Relaxed crystal structures

TlSbF6 (R-3), relaxed in PBE0:
{"group": "R-3", "cell": {"a": 7.859, "c": 8.089}, "sites": [["Tl", "3a", 0, 0, 0], ["Sb", "3b", 0, 0, 0.5], ["F", "18f", 0.0762, 0.2212, 0.6375]]}

Tl2SbF5 (Cm), relaxed in PBE0:
{"group": "Cm", "cell": {"a": 10.707, "b": 6.358, "c": 4.747, "beta": 89.58}, "sites": [["Tl", "2a", 0.333, 0, 0.7], ["Tl", "2a", 0.6553, 0, 0.3455], ["Sb", "2a", 1.0058, 0, 1.0147], ["F", "2a", 0.126, 0, 0.3226], ["F", "4b", 0.9253, 0.2315, 0.2675], ["F", "4b", 0.133, 0.2345, 0.8818]]}

PbSbF5 (Amm2), relaxed in PBE0:
{"group": "Amm2", "cell": {"a": 5.832, "b": 5.945, "c": 6.723}, "sites": [["Pb", "2a", 0, 0, 0], ["Sb", "2b", 0.5, 0, 0.3719], ["F", "2b", 0.5, 0, 0.0818], ["F", "8f", 0.2354, 0.2328, 0.3008]]}

BiSbF6 (P1), relaxed in PBE0:
{"group": "P1", "cell": {"a": 5.136, "b": 4.416, "c": 7.514, "alpha": 88.33, "beta": 92.64, "gamma": 127.08}, "sites": [["Bi", "1a", 0.333, 0.667, 0.25], ["Sb", "1a", 1.1077, 0.4049, 0.7534], ["F", "1a", 0.2252, 0.0914, 0.2428], ["F", "1a", 0.2153, -0.0859, 0.7417], ["F", "1a", 0.4424, 0.6228, 0.5558], ["F", "1a", 0.4972, 0.617, 0.9053], ["F", "1a", 0.8925, 0.3551, 0.3785], ["F", "1a", 0.9673, 0.4191, 0.0288]]}

LaSbF6 (Cm), relaxed in PBE0:
{"group": "Cm", "cell": {"a": 7.49, "b": 4.116, "c": 7.491, "beta": 92.77}, "sites": [["La", "2a", 0, 0, 0], ["Sb", "2a", 0.2634, 0, 0.5173], ["F", "2a", 0.0462, 0, 0.6607], ["F", "2a", 0.0519, 0, 0.318], ["F", "2a", 0.3557, 0, 0.7875], ["F", "2a", 0.3586, 0, 0.1222], ["F", "2a", 0.6777, 0, 0.9743], ["F", "2a", 0.6925, 0, 0.5326]]}

LuSbF6 (Cm), relaxed in PBE0:
{"group": "Cm", "cell": {"a": 7.526, "b": 3.943, "c": 6.99, "beta": 91.15}, "sites": [["Lu", "2a", 0, 0, 0], ["Sb", "2a", 0.3014, 0, 0.5099], ["F", "2a", 0.084, 0, 0.6812], ["F", "2a", 0.086, 0, 0.3035], ["F", "2a", 0.3969, 0, 0.7943], ["F", "2a", 0.4121, 0, 0.1343], ["F", "2a", 0.7125, 0, 0.982], ["F", "2a", 0.7158, 0, 0.5276]]}

BiSbF6 (Cm), relaxed in PBE0:
{"group": "Cm", "cell": {"a": 8.039, "b": 4.127, "c": 8.328, "beta": 101.17}, "sites": [["Bi", "2a", 0, 0, 0], ["Sb", "2a", 0.2995, 0, 0.5127], ["F", "2a", 0.082, 0, 0.5779], ["F", "2a", 0.0864, 0, 0.2514], ["F", "2a", 0.3967, 0, 0.7481], ["F", "2a", 0.4349, 0, 0.0737], ["F", "2a", 0.7361, 0, 0.9884], ["F", "2a", 0.7487, 0, 0.5418]]}

CsPb2F5 (I-4m2), relaxed in PBE0:
{"group": "I-4m2", "cell": {"a": 4.198, "c": 20.19}, "sites": [["Cs", "2a", 0, 0, 0], ["Pb", "4e", 0, 0, 0.3364], ["F", "4f", 0, 0.5, 0.1032], ["F", "4f", 0, 0.5, 0.8882], ["F", "2c", 0, 0.5, 0.25]]}

CsHgF3 (Pm-3m), relaxed in PBE0:
{"group": "Pm-3m", "cell": {"a": 4.61}, "sites": [["Cs", "1a", 0, 0, 0], ["Hg", "1b", 0.5, 0.5, 0.5], ["F", "3c", 0, 0.5, 0.5]]}

PbSbF5 (Cm), relaxed in PBE0:
{"group": "Cm", "cell": {"a": 7.689, "b": 4.169, "c": 7.647, "beta": 98.32}, "sites": [["Pb", "2a", 0, 0, 0], ["Sb", "2a", 0.2313, 0, 0.5492], ["F", "2a", 0.0163, 0, 0.6584], ["F", "2a", 0.0461, 0, 0.3246], ["F", "2a", 0.3231, 0, 0.831], ["F", "2a", 0.6787, 0, 0.0489], ["F", "2a", 0.6672, 0, 0.5608]]}
